Relaxed structures from a DFT study of the reaction CNC(CH3)NC* → CNC(CH2)NC* + H* on Rh(111) precovered with 9.9 O per nm²

They can include metastable forms and reference structures, such as a clean host or a free molecule. Learned potentials proposed many of the starting structures, and made any amorphous part.

A slab (O10Rh64), relaxed in rev-vdW-DF2 with the first 32 atoms held:
74
Lattice="10.7803 0 0 -5.3901 9.336 0 0 0 25" pbc="T T F"
Rh 0 1.556 6
Rh 2.695 1.556 6
Rh 5.39 1.556 6
Rh 8.085 1.556 6
Rh -1.347 3.89 6
Rh 1.347 3.89 6
Rh 4.043 3.89 6
Rh 6.738 3.89 6
Rh -2.695 6.224 6
Rh 0 6.224 6
Rh 2.695 6.224 6
Rh 5.39 6.224 6
Rh -4.043 8.558 6
Rh -1.348 8.558 6
Rh 1.348 8.558 6
Rh 4.043 8.558 6
Rh 1.347 0.778 8.2
Rh 4.043 0.778 8.2
Rh 6.738 0.778 8.2
Rh 9.433 0.778 8.2
Rh 0 3.112 8.2
Rh 2.695 3.112 8.2
Rh 5.39 3.112 8.2
Rh 8.085 3.112 8.2
Rh -1.347 5.446 8.2
Rh 1.347 5.446 8.2
Rh 4.043 5.446 8.2
Rh 6.738 5.446 8.2
Rh -2.695 7.78 8.2
Rh 0 7.78 8.2
Rh 2.695 7.78 8.2
Rh 5.39 7.78 8.2
Rh -0.002 0.012 10.348
Rh 4.035 6.998 10.349
Rh 2.712 0.009 10.372
Rh 5.391 0.009 10.36
Rh 8.074 0.001 10.375
Rh 1.36 2.335 10.374
Rh 4.054 2.343 10.397
Rh 6.728 2.33 10.366
Rh 9.427 2.332 10.37
Rh 0.001 4.666 10.379
Rh 2.696 4.66 10.38
Rh 5.395 4.657 10.381
Rh 8.08 4.658 10.377
Rh -1.345 7.011 10.368
Rh 1.353 6.997 10.387
Rh 6.741 6.993 10.352
Rh 5.427 6.306 12.549
Rh -4.091 8.541 12.5
Rh 4.078 8.59 12.513
Rh 0 1.465 12.556
Rh 2.655 1.504 12.629
Rh 8.115 1.513 12.639
Rh -2.805 6.275 12.565
Rh 2.747 6.316 12.624
Rh 1.397 8.545 12.637
Rh -1.418 8.553 12.632
Rh -1.368 3.879 12.706
Rh 1.345 3.87 12.722
Rh 6.732 3.93 12.655
Rh -0.035 6.245 12.68
Rh 4.063 3.951 12.795
Rh 5.379 1.53 12.895
O -0.017 2.921 13.839
O 8.07 3.078 13.849
O -1.514 5.543 13.824
O 1.396 5.516 13.83
O -0.017 7.816 13.829
O 3.871 0.678 13.923
O 6.887 0.678 13.915
O 2.668 3.038 13.873
O 5.453 3.207 13.94
O 4.16 5.674 13.882
